Relaxed structures from a DFT study of an O vacancy holding one H in amorphous In-Zn oxide (In:Zn = 5:1)

They can include metastable forms and reference structures, such as a clean host or a free molecule. Learned potentials proposed many of the starting structures, and made any amorphous part.

A periodic cell (HIn60O101Zn12, charge +1), relaxed in r2SCAN:
174
Lattice="13.2377 0 0 0 13.2377 0 0 0 13.2377" pbc="T T T"
O 0.401 9.499 0.019
In 3.185 12.851 0.031
O 4.967 6.246 0.071
O 12.094 4.239 0.176
O 9.431 1.067 0.28
O 11.342 7.234 0.347
In 5.654 8.222 0.345
In 2.859 5.062 0.388
O 5.032 11.971 0.44
O 12.431 0.816 0.572
O 6.767 1.88 0.675
In 13.044 6.077 0.705
In 7.561 13.219 0.82
O 3.698 9.098 0.867
Zn 0.705 11.303 0.934
O 3.565 1.365 0.996
In 13.234 2.673 1.036
In 11.602 9.284 1.029
O 9.195 11.689 1.039
In 8.893 6.942 1.077
O 4.427 3.883 1.35
O 7.585 4.442 1.331
In 10.801 13.133 1.374
O 1.784 6.506 1.527
O 12.105 11.366 1.695
O 1.689 3.687 1.783
In 5.734 5.413 1.866
O 9.523 8.88 1.946
O 2.414 11.682 1.926
O 6.265 9.47 1.984
In 4.641 10.921 2.209
O 7.155 6.945 2.425
In 8.207 10.433 2.443
In 2.858 8.045 2.494
O 6.805 11.96 2.466
In 7.21 2.83 2.646
In 3.478 2.486 2.698
O 12.099 2.795 2.798
O 12.697 5.793 2.846
O 9.797 6.245 2.877
O 8.054 0.934 3.062
O 4.37 6.653 3.116
O 12.044 9.089 3.094
In 10.954 4.52 3.182
O 11.07 0.12 3.425
O 5.417 1.915 3.55
In 1.27 4.721 3.53
O 9.102 3.492 3.634
In 5.849 8.211 3.64
O 1.948 1.366 3.814
O 6.343 4.523 3.801
O 1.528 8.905 3.83
O 4.135 9.409 3.768
In 11.826 11.287 3.836
In 2.306 12.529 3.833
In 10.187 8.359 3.875
O 4.444 12.27 3.895
In 6.332 0.056 4.013
In 8.03 5.727 4.018
In 12.924 1.396 4.127
In 13.202 7.576 4.077
O 9.656 10.542 4.19
In 9.647 1.51 4.253
O 3.253 4.005 4.263
O 0.201 12.604 4.575
H 7.077 9.508 4.787
O 1.329 6.244 4.871
O 0.513 3.3 5.023
In 4.585 5.587 5.05
O 6.293 6.934 5.226
O 8.956 7.281 5.213
O 10.848 4.862 5.265
Zn 5.444 2.612 5.395
O 11.649 7.953 5.439
O 11.363 1.974 5.504
In 2.778 9.302 5.5
O 2.439 11.476 5.682
In 2.366 2.662 5.791
Zn 4.629 11.638 5.764
O 9.302 0.137 5.878
O 7.329 2.154 5.872
O 6.391 12.546 5.994
O 11.784 11.011 6.056
O 4.048 1.535 6.226
In 9.61 11.317 6.227
In 12.24 3.814 6.333
O 3.547 7.183 6.289
In 7.493 8.408 6.265
O 5.523 4.284 6.472
In 10.481 6.445 6.485
O 4.553 9.963 6.712
In 0.63 12.276 6.715
O 1.056 8.561 6.821
In 1.676 6.168 6.919
O 1.348 1.114 7.119
In 7.766 3.756 7.071
O 2.63 4.305 7.138
In 12.281 9.243 7.081
O 9.026 9.551 7.146
In 7.565 0.552 7.218
O 12.8 5.594 7.248
In 10.599 1.187 7.291
O 8.787 5.507 7.473
Zn 4.791 8.037 7.494
Zn 3.255 0.762 7.791
O 12.193 0.053 8.028
O 6.636 7.825 8.05
O 9.065 2.332 8.133
O 11.133 7.643 8.05
O 11.783 2.866 8.15
O 9.204 12.357 8.225
In 4.43 4.002 8.269
O 1.024 10.99 8.305
Zn 4.529 10.78 8.558
In 0.216 1.819 8.823
In 1.817 8.957 8.758
O 6.709 4.11 8.884
O 3.505 12.45 8.893
In 7.445 6.121 9.007
O 1.321 6.827 8.997
O 3.876 8.913 9.044
In 9.745 8.954 9.037
O 11.498 10.086 9.024
O 6.83 0.844 9.25
O 3.907 2.164 9.15
In 12.468 6.359 9.151
In 11.188 12.113 9.425
Zn 10.414 3.227 9.634
O 4.109 5.535 9.643
Zn 4.918 0.384 9.841
O 5.873 11.574 9.755
O 1.111 3.614 9.875
In 7.857 12.236 9.927
Zn 7.242 2.621 10.061
O 9.029 7.263 10.089
O 1.323 0.679 10.166
In 1.775 11.812 10.216
O 11.403 4.921 10.34
O 8.53 10.095 10.405
In 2.246 5.672 10.549
Zn 4.566 7.733 10.461
O 1.258 9.655 10.602
O 6.292 6.689 10.659
O 12.053 7.67 10.734
O 11.775 1.894 10.816
In 2.609 2.315 10.893
O 12.673 11.884 10.858
O 9.787 12.68 10.918
O 8.999 2.824 11.02
In 7.507 8.354 11.131
In 12.526 9.707 11.216
Zn 5.243 5.154 11.415
In 12.898 3.79 11.478
O 4.151 0.899 11.616
In 10.577 6.515 11.62
O 3.005 7.403 11.553
O 3.309 11.054 11.597
Zn 10.061 1.274 11.723
O 6.312 3.502 11.673
O 5.587 9.123 11.662
In 5.403 11.188 11.781
In 13.154 0.491 11.883
O 3.536 3.997 11.916
O 7.364 12.097 12.126
O 1.018 5.402 12.243
In 9.235 11.055 12.269
O 0.99 2.328 12.392
In 2.401 9.218 12.379
O 10.819 9.816 12.393
O 1.307 12.377 12.639
O 9.078 5.627 12.656
In 8.146 3.692 12.758
In 4.949 2.415 13.004
O 7.78 8.301 13.135

A periodic cell (HIn60O101Zn12, charge +1), relaxed in HSE06:
174
Lattice="13.2377 0 0 0 13.2377 0 0 0 13.2377" pbc="T T T"
O 0.41 9.519 0.007
In 3.183 12.889 0.044
O 4.962 6.247 0.092
O 12.135 4.223 0.16
O 9.479 1 0.279
O 11.416 7.242 0.322
In 2.854 5.01 0.407
In 5.631 8.218 0.351
O 4.965 11.921 0.424
O 12.461 0.795 0.57
O 6.788 1.874 0.685
In 13.062 6.046 0.708
In 7.618 13.232 0.816
O 3.672 9.078 0.87
Zn 0.715 11.312 0.926
O 3.614 1.362 1.032
In 0.003 2.657 1.033
In 11.613 9.275 1.034
O 9.224 11.659 1.028
In 8.862 6.928 1.103
O 7.577 4.449 1.321
O 4.435 3.879 1.379
In 10.842 13.095 1.366
O 1.788 6.471 1.512
O 12.123 11.349 1.721
O 1.69 3.668 1.797
In 5.73 5.408 1.877
O 9.512 8.858 1.945
O 2.399 11.7 1.936
O 6.242 9.467 1.996
In 4.596 10.893 2.188
O 7.126 6.952 2.43
In 8.199 10.426 2.406
O 6.822 11.966 2.404
In 2.852 8.004 2.481
In 7.244 2.833 2.643
In 3.502 2.484 2.725
O 12.157 2.812 2.813
O 12.685 5.767 2.838
O 9.767 6.218 2.887
O 8.05 0.928 3.077
O 4.364 6.64 3.128
O 12.032 9.074 3.092
In 10.943 4.502 3.206
O 11.082 0.11 3.409
In 1.246 4.682 3.541
O 5.444 1.925 3.574
O 9.151 3.419 3.596
In 5.816 8.214 3.642
O 1.965 1.364 3.822
O 6.384 4.517 3.801
O 1.521 8.824 3.82
O 4.104 9.398 3.758
In 11.82 11.297 3.844
In 2.304 12.539 3.832
In 10.175 8.384 3.874
O 4.445 12.249 3.859
In 6.32 0.041 3.952
In 7.993 5.784 4.027
In 12.934 1.405 4.147
In 13.174 7.537 4.062
In 9.666 1.47 4.239
O 9.626 10.54 4.179
O 3.244 4.011 4.269
O 0.191 12.624 4.601
H 7.027 9.525 4.819
O 1.255 6.193 4.891
O 0.525 3.28 5.053
In 4.582 5.583 5.06
O 6.281 6.94 5.209
O 8.943 7.308 5.203
O 10.85 4.861 5.282
Zn 5.478 2.603 5.43
O 11.629 7.931 5.418
O 11.364 1.99 5.493
In 2.739 9.299 5.479
O 2.411 11.452 5.639
Zn 4.668 11.584 5.702
In 2.382 2.672 5.8
O 9.338 0.141 5.893
O 6.408 12.534 5.926
O 7.338 2.148 5.979
O 11.749 10.984 6.022
O 4.047 1.556 6.238
In 9.597 11.309 6.222
In 12.255 3.831 6.337
O 3.509 7.176 6.27
In 7.481 8.42 6.258
O 5.499 4.296 6.486
In 10.447 6.447 6.471
O 4.51 9.966 6.702
In 0.664 12.286 6.716
O 1.024 8.605 6.829
In 1.662 6.157 6.92
In 12.238 9.227 7.042
O 1.356 1.103 7.13
In 7.802 3.737 7.14
O 2.616 4.306 7.149
O 9.012 9.549 7.148
In 7.559 0.478 7.205
In 10.614 1.231 7.281
O 12.8 5.599 7.265
O 8.75 5.534 7.448
Zn 4.753 8.056 7.468
Zn 3.26 0.785 7.805
O 12.161 0.056 8.023
O 11.108 7.643 8.024
O 6.6 7.821 8.008
O 11.848 2.867 8.137
O 9.159 2.403 8.195
O 9.1 12.336 8.2
In 4.413 4.004 8.268
O 1.068 11.041 8.314
Zn 4.512 10.789 8.565
In 1.792 8.984 8.75
In 0.243 1.816 8.823
O 6.72 4.135 8.902
O 3.533 12.476 8.9
In 7.42 6.154 8.987
O 1.305 6.845 8.992
O 3.846 8.922 9.025
In 9.743 8.959 9.038
O 11.472 10.109 8.965
In 12.452 6.389 9.14
O 6.847 0.848 9.239
O 3.914 2.179 9.164
In 11.194 12.116 9.414
Zn 10.45 3.237 9.648
O 4.086 5.493 9.673
O 5.877 11.569 9.772
Zn 4.928 0.405 9.852
O 1.127 3.587 9.884
In 7.843 12.229 9.934
Zn 7.26 2.629 10.071
O 9.011 7.271 10.078
O 1.33 0.677 10.171
In 1.799 11.825 10.215
O 11.437 4.947 10.354
O 8.543 10.079 10.434
Zn 4.576 7.797 10.467
In 2.242 5.729 10.552
O 6.277 6.717 10.639
O 1.231 9.664 10.588
O 11.998 7.722 10.689
O 11.784 1.909 10.831
In 2.622 2.327 10.903
O 12.648 11.893 10.868
O 9.779 12.685 10.876
O 9.004 2.845 11.061
In 7.522 8.343 11.162
In 12.527 9.728 11.239
Zn 5.229 5.161 11.413
In 12.93 3.785 11.471
O 3.008 7.445 11.533
O 3.313 11.02 11.543
O 4.157 0.916 11.636
In 10.602 6.532 11.628
Zn 10.063 1.284 11.719
O 6.318 3.517 11.685
O 5.612 9.134 11.683
In 5.399 11.188 11.783
In 13.171 0.494 11.878
O 3.558 3.957 11.967
O 7.369 12.098 12.136
O 1.041 5.399 12.228
In 9.259 11.088 12.251
O 1.002 2.318 12.397
In 2.394 9.24 12.362
O 10.834 9.846 12.418
O 1.338 12.383 12.62
In 8.136 3.764 12.736
O 9.114 5.659 12.674
In 4.972 2.42 13.026
O 7.741 8.249 13.158

A periodic cell (HIn60O101Zn12, charge +1), relaxed in r2SCAN:
174
Lattice="13.2377 0 0 0 13.2377 0 0 0 13.2377" pbc="T T T"
O 0.417 9.496 0.014
In 3.201 12.808 0.035
O 12.155 4.265 0.137
O 5.01 6.279 0.1
O 9.434 1.173 0.25
In 2.864 5.116 0.291
O 11.356 7.229 0.351
In 5.715 8.242 0.396
O 12.461 0.842 0.55
O 5.072 11.984 0.473
O 6.783 1.832 0.711
In 13.084 6.106 0.688
In 7.572 13.189 0.847
O 3.55 1.355 0.95
O 3.754 9.116 0.889
Zn 0.672 11.313 0.901
In 0.028 2.698 1.017
In 11.611 9.281 1.04
O 9.214 11.73 1.049
In 8.918 6.903 1.079
O 4.405 3.877 1.203
O 7.586 4.378 1.331
O 1.818 6.58 1.421
In 10.806 13.196 1.354
O 12.088 11.393 1.681
O 1.705 3.743 1.751
In 5.74 5.371 1.856
O 9.548 8.867 1.935
O 2.391 11.655 1.872
O 6.304 9.445 2.056
In 4.674 10.915 2.256
O 7.162 6.904 2.409
In 2.889 8.038 2.496
In 8.247 10.422 2.461
O 6.814 11.92 2.493
In 3.458 2.491 2.633
In 7.191 2.804 2.688
O 12.12 2.831 2.771
O 12.722 5.804 2.825
O 9.803 6.237 2.89
O 8.043 0.91 3.051
O 4.384 6.632 3.105
O 12.048 9.104 3.109
In 10.962 4.526 3.192
O 11.025 0.155 3.408
O 5.369 1.879 3.527
In 1.226 4.667 3.553
O 9.085 3.508 3.673
In 5.879 8.15 3.693
In 2.222 12.525 3.747
O 1.907 1.372 3.758
O 6.298 4.491 3.76
O 1.553 8.91 3.811
O 4.178 9.388 3.812
In 11.784 11.298 3.823
In 10.184 8.334 3.88
O 4.37 12.331 3.852
In 6.321 0.015 4.009
In 8.023 5.683 4.02
In 12.854 1.399 4.111
In 13.228 7.577 4.071
O 3.234 3.934 4.238
O 9.641 10.513 4.211
In 9.581 1.501 4.304
O 0.146 12.62 4.543
O 1.345 6.221 4.858
O 0.482 3.257 5.034
In 4.566 5.506 5.006
O 6.326 6.79 5.229
O 8.925 7.278 5.22
O 10.899 4.875 5.264
Zn 5.369 2.461 5.404
O 11.654 7.91 5.427
O 11.317 1.962 5.526
In 2.793 9.362 5.481
In 2.346 2.547 5.742
O 2.348 11.535 5.651
O 7.306 2.131 5.756
O 9.27 0.071 5.88
Zn 4.288 12.335 5.897
O 6.313 12.611 6.022
O 11.789 11.003 6.064
O 3.979 1.213 6.173
O 3.557 7.167 6.255
In 7.415 8.363 6.311
H 5.392 10.159 6.261
In 9.596 11.256 6.268
In 12.225 3.788 6.365
O 5.485 4.148 6.418
In 10.429 6.43 6.48
O 4.526 10.386 6.641
In 0.553 12.273 6.707
O 1.089 8.626 6.776
In 1.716 6.105 6.911
In 7.704 3.731 7.001
In 12.283 9.203 7.043
O 1.298 1.13 7.132
O 2.651 4.203 7.052
In 7.546 0.581 7.201
O 9.014 9.484 7.192
In 10.55 1.139 7.309
O 12.883 5.522 7.29
O 8.797 5.423 7.488
Zn 4.655 7.392 7.824
Zn 3.112 0.811 7.928
O 12.19 0.053 8.032
O 8.912 2.216 8.029
O 11.15 7.597 8.032
O 6.569 7.676 8.08
O 11.682 2.844 8.172
In 4.432 4.032 8.249
O 1.091 11.045 8.317
O 9.282 12.321 8.252
Zn 4.589 10.78 8.622
In 1.831 9.01 8.724
In 0.159 1.823 8.854
O 6.665 4.076 8.865
O 3.915 8.94 8.947
O 3.561 12.465 8.932
In 7.478 6.048 9.047
O 1.324 6.887 8.969
O 11.56 10.044 9.015
O 3.928 2.199 9.123
O 4.025 5.895 9.099
In 9.803 8.908 9.069
In 12.5 6.369 9.151
O 6.835 0.815 9.279
In 11.219 12.067 9.421
Zn 10.488 3.268 9.707
Zn 4.961 0.383 9.841
O 1.128 3.598 9.817
O 5.936 11.532 9.789
In 7.905 12.22 9.923
Zn 7.279 2.609 10.033
O 1.373 0.7 10.142
O 9.04 7.208 10.108
In 1.803 11.821 10.238
O 11.457 4.933 10.356
O 8.576 10.062 10.426
In 2.369 5.774 10.471
Zn 4.621 7.862 10.485
O 1.308 9.654 10.61
O 6.265 6.646 10.683
O 12.015 7.686 10.719
O 11.845 1.901 10.811
In 2.646 2.37 10.865
O 12.706 11.889 10.852
O 9.826 12.662 10.932
O 9.044 2.806 10.968
In 7.539 8.319 11.134
In 12.564 9.698 11.216
In 12.996 3.843 11.46
O 4.169 0.939 11.591
O 3.577 4.269 11.639
In 10.598 6.479 11.647
O 3.087 7.444 11.553
O 3.359 11.06 11.627
Zn 10.108 1.246 11.683
O 6.379 3.458 11.722
Zn 5.446 5.188 11.673
O 5.65 9.131 11.69
In 5.456 11.196 11.816
In 13.204 0.515 11.867
O 7.404 12.097 12.141
O 1.064 5.473 12.167
In 9.264 11.041 12.283
O 1.072 2.366 12.382
In 2.426 9.23 12.413
O 10.862 9.831 12.403
O 1.327 12.374 12.605
O 9.117 5.543 12.685
In 8.253 3.544 12.823
In 5.018 2.332 13.003
O 7.819 8.269 13.137

A periodic cell (HIn60O101Zn12, charge +1), relaxed in HSE06:
174
Lattice="13.2377 0 0 0 13.2377 0 0 0 13.2377" pbc="T T T"
O 0.43 9.515 0.004
O 12.202 4.247 0.134
O 5.013 6.289 0.107
In 3.195 12.837 0.05
O 9.516 1.03 0.266
In 2.851 5.078 0.296
O 11.425 7.239 0.33
In 5.698 8.246 0.418
O 5.003 11.935 0.464
O 12.523 0.812 0.576
O 6.851 1.835 0.68
In 13.101 6.08 0.699
O 3.725 9.102 0.892
Zn 0.689 11.312 0.898
In 7.666 13.2 0.858
O 3.606 1.351 0.98
In 0.041 2.683 1.024
In 8.873 6.896 1.117
In 11.613 9.268 1.058
O 9.244 11.663 1.059
O 4.411 3.876 1.191
O 7.575 4.406 1.297
O 1.825 6.557 1.395
In 10.874 13.122 1.357
O 12.119 11.364 1.722
O 1.71 3.735 1.767
In 5.725 5.378 1.862
O 2.373 11.688 1.888
O 9.534 8.84 1.953
O 6.272 9.445 2.076
In 4.643 10.896 2.249
O 7.119 6.925 2.413
O 6.83 11.927 2.44
In 2.887 8.001 2.487
In 8.227 10.403 2.451
In 3.481 2.499 2.645
In 7.243 2.811 2.658
O 12.199 2.872 2.805
O 12.709 5.783 2.824
O 9.757 6.205 2.909
O 8.041 0.903 3.048
O 4.382 6.628 3.118
O 12.033 9.078 3.116
In 10.944 4.514 3.229
O 11.049 0.151 3.401
O 5.394 1.879 3.512
O 9.143 3.427 3.624
In 1.184 4.611 3.577
O 6.337 4.46 3.721
O 1.919 1.382 3.764
In 5.856 8.184 3.754
O 1.535 8.818 3.806
O 4.124 9.38 3.799
In 11.785 11.297 3.847
O 4.373 12.32 3.828
In 2.223 12.551 3.752
In 10.169 8.354 3.894
In 6.318 0.005 3.958
In 7.957 5.755 4.034
In 12.849 1.406 4.139
In 13.197 7.527 4.076
O 3.227 3.928 4.244
O 9.646 10.524 4.203
In 9.594 1.46 4.289
O 0.139 12.641 4.569
O 1.26 6.15 4.896
In 4.574 5.487 5.005
O 0.482 3.225 5.087
O 6.319 6.719 5.213
O 8.899 7.317 5.219
O 10.911 4.894 5.293
Zn 5.391 2.429 5.399
O 11.633 7.894 5.423
O 11.307 1.979 5.53
In 2.741 9.376 5.452
O 2.327 11.528 5.616
In 2.356 2.532 5.747
O 7.321 2.132 5.785
O 9.305 0.061 5.884
Zn 4.316 12.32 5.866
O 11.779 10.988 6.049
O 6.334 12.643 5.977
O 3.97 1.199 6.165
O 3.522 7.126 6.247
In 7.362 8.485 6.236
H 5.337 10.114 6.258
In 9.594 11.246 6.272
In 12.221 3.801 6.39
O 5.47 4.119 6.417
In 10.36 6.447 6.472
O 4.489 10.402 6.63
In 0.57 12.276 6.713
O 1.063 8.694 6.783
In 1.726 6.053 6.924
In 7.693 3.714 7.024
In 12.247 9.188 7.02
O 1.298 1.11 7.149
O 2.65 4.163 7.064
In 7.569 0.561 7.194
O 9.038 9.475 7.188
In 10.55 1.164 7.304
O 12.926 5.478 7.349
O 8.776 5.407 7.475
Zn 4.639 7.395 7.801
Zn 3.12 0.823 7.933
O 12.159 0.053 8.034
O 8.901 2.19 8.039
O 11.142 7.578 8.014
O 6.557 7.695 7.999
O 11.685 2.834 8.187
In 4.428 4.031 8.243
O 9.223 12.301 8.24
O 1.132 11.093 8.328
Zn 4.585 10.796 8.62
In 1.818 9.035 8.718
In 0.161 1.804 8.856
O 6.67 4.103 8.865
O 3.897 8.951 8.924
O 3.589 12.492 8.945
In 7.45 6.1 8.988
O 1.322 6.909 8.969
O 11.54 10.061 8.965
O 3.931 2.214 9.13
O 4.011 5.882 9.081
In 12.502 6.394 9.149
In 9.804 8.907 9.062
O 6.838 0.805 9.278
In 11.203 12.064 9.413
Zn 10.55 3.282 9.769
O 1.107 3.536 9.815
O 5.946 11.508 9.809
Zn 4.965 0.413 9.854
In 7.893 12.204 9.927
Zn 7.302 2.612 10.005
O 9.024 7.218 10.086
O 1.368 0.691 10.154
In 1.827 11.833 10.24
O 11.494 4.968 10.389
In 2.392 5.846 10.484
Zn 4.644 7.942 10.477
O 8.596 10.041 10.456
O 6.261 6.679 10.645
O 1.287 9.67 10.597
O 11.975 7.745 10.677
O 11.841 1.909 10.851
In 2.647 2.384 10.862
O 12.666 11.901 10.866
O 9.804 12.661 10.901
O 9.047 2.83 11
In 7.56 8.304 11.168
In 12.568 9.726 11.242
In 13.036 3.848 11.465
O 3.107 7.503 11.531
O 4.171 0.98 11.609
O 3.546 4.308 11.627
Zn 5.407 5.228 11.648
O 3.368 11.04 11.583
Zn 10.098 1.243 11.697
O 6.351 3.491 11.706
In 10.628 6.524 11.652
O 5.682 9.141 11.719
In 5.459 11.194 11.826
In 13.22 0.518 11.871
O 1.07 5.491 12.142
O 7.409 12.091 12.163
In 9.28 11.061 12.277
O 1.093 2.365 12.392
In 2.426 9.258 12.4
O 10.88 9.861 12.438
O 1.353 12.373 12.583
In 8.201 3.69 12.748
O 9.144 5.613 12.684
In 5.063 2.319 13.027
O 7.793 8.238 13.163

A periodic cell (HIn60O101Zn12, charge +1), relaxed in r2SCAN:
174
Lattice="13.2377 0 0 0 13.2377 0 0 0 13.2377" pbc="T T T"
O 5.01 6.241 0.046
O 0.421 9.483 0.013
In 3.201 12.842 0.017
O 12.093 4.24 0.161
O 9.402 1.078 0.277
O 11.344 7.223 0.349
In 2.861 5.055 0.377
In 5.697 8.215 0.355
O 12.405 0.829 0.546
O 5.048 11.968 0.452
O 6.732 1.843 0.721
In 13.05 6.071 0.705
In 7.539 13.193 0.811
O 3.727 9.091 0.864
Zn 0.71 11.29 0.907
O 3.561 1.356 0.992
In 13.228 2.674 1.026
In 11.629 9.272 1.028
In 8.927 6.967 1.068
O 9.178 11.687 1.054
O 4.426 3.887 1.342
O 7.61 4.409 1.329
In 10.787 13.13 1.35
O 1.794 6.501 1.509
O 12.111 11.369 1.667
O 1.686 3.686 1.777
In 5.759 5.401 1.84
O 9.552 8.89 1.947
O 2.427 11.656 1.907
O 6.28 9.467 1.998
In 4.635 10.905 2.215
O 7.159 6.947 2.379
In 2.871 8.033 2.478
In 8.219 10.428 2.476
O 6.787 11.941 2.496
In 3.463 2.49 2.68
In 7.219 2.827 2.662
O 12.095 2.81 2.784
O 12.703 5.79 2.846
O 9.792 6.245 2.884
O 8.03 0.918 3.1
O 4.392 6.654 3.099
O 12.065 9.093 3.097
In 10.943 4.521 3.193
O 11.064 0.123 3.401
In 1.269 4.712 3.531
O 5.393 1.931 3.562
In 5.86 8.202 3.649
O 9.101 3.47 3.678
O 1.933 1.368 3.786
O 6.35 4.529 3.781
O 1.539 8.887 3.813
O 4.144 9.409 3.771
In 11.841 11.286 3.805
In 2.249 12.531 3.781
In 10.201 8.369 3.882
O 4.412 12.295 3.917
In 6.274 0.075 3.962
In 8.017 5.765 4.024
In 12.918 1.41 4.102
In 13.212 7.562 4.082
O 9.693 10.556 4.205
In 9.653 1.484 4.252
O 3.256 3.979 4.267
O 0.181 12.621 4.546
O 1.363 6.24 4.865
O 0.525 3.293 5.019
In 4.602 5.556 5.019
O 6.324 6.906 5.217
O 8.941 7.326 5.216
O 10.888 4.896 5.265
Zn 5.376 2.539 5.436
O 11.66 7.948 5.443
O 11.375 1.992 5.486
In 2.779 9.255 5.49
O 2.353 11.448 5.636
In 2.368 2.616 5.782
Zn 4.342 11.738 5.795
O 9.335 0.119 5.899
O 7.238 2.042 5.919
H 6.74 11.579 6.05
O 11.869 11.006 6.067
O 6.383 12.486 6.068
O 4.006 1.356 6.172
In 7.462 8.548 6.202
In 12.261 3.834 6.329
O 3.586 7.181 6.279
In 9.72 11.308 6.253
O 5.519 4.231 6.449
In 10.438 6.463 6.48
O 4.558 10.034 6.695
In 0.577 12.255 6.71
O 1.084 8.54 6.814
In 1.721 6.144 6.917
In 7.722 3.732 7.017
O 1.32 1.107 7.12
O 2.667 4.264 7.123
In 12.308 9.211 7.091
O 9.102 9.548 7.14
In 7.71 0.601 7.349
In 10.661 1.208 7.273
O 12.876 5.57 7.261
O 8.792 5.447 7.445
Zn 4.84 8.055 7.47
Zn 3.205 0.762 7.831
O 12.189 0.034 8.049
O 6.685 7.841 8.016
O 9.056 2.294 8.075
O 11.784 2.876 8.148
O 11.157 7.611 8.053
In 4.45 4.004 8.284
O 1.05 10.98 8.296
O 9.178 12.344 8.256
Zn 4.546 10.769 8.572
In 1.846 8.95 8.749
In 0.215 1.822 8.838
O 6.707 4.092 8.863
O 3.515 12.438 8.902
In 7.46 6.119 8.957
O 1.358 6.823 8.994
O 3.908 8.898 9.025
In 9.763 8.932 9.037
O 11.516 10.071 9.038
O 3.918 2.15 9.135
In 12.502 6.343 9.146
O 6.848 0.832 9.315
In 11.184 12.097 9.457
O 4.121 5.534 9.645
Zn 10.441 3.227 9.651
O 5.877 11.562 9.773
Zn 4.929 0.361 9.851
O 1.125 3.607 9.87
In 7.864 12.198 9.978
Zn 7.231 2.633 10.081
O 9.051 7.235 10.077
O 1.342 0.675 10.16
In 1.776 11.799 10.213
O 11.423 4.912 10.338
Zn 4.581 7.71 10.446
O 8.54 10.068 10.41
In 2.26 5.67 10.55
O 6.314 6.665 10.627
O 1.284 9.639 10.598
O 12.085 7.648 10.736
O 11.783 1.88 10.8
In 2.622 2.309 10.892
O 12.705 11.874 10.851
O 9.018 2.818 11.002
O 9.796 12.637 10.963
In 7.517 8.32 11.115
In 12.546 9.689 11.203
Zn 5.269 5.156 11.43
In 12.915 3.79 11.475
O 4.161 0.899 11.615
In 10.592 6.506 11.61
O 3.027 7.389 11.555
O 3.314 11.051 11.611
Zn 10.059 1.25 11.72
O 6.338 3.497 11.693
O 5.596 9.091 11.659
In 5.405 11.152 11.797
In 13.163 0.487 11.877
O 3.554 3.987 11.909
O 7.363 12.049 12.146
O 1.031 5.393 12.242
In 9.215 10.971 12.307
O 0.997 2.325 12.388
In 2.421 9.2 12.379
O 10.849 9.802 12.393
O 1.316 12.386 12.641
O 9.076 5.641 12.651
In 8.188 3.693 12.755
In 4.956 2.41 13.008
O 7.834 8.361 13.118
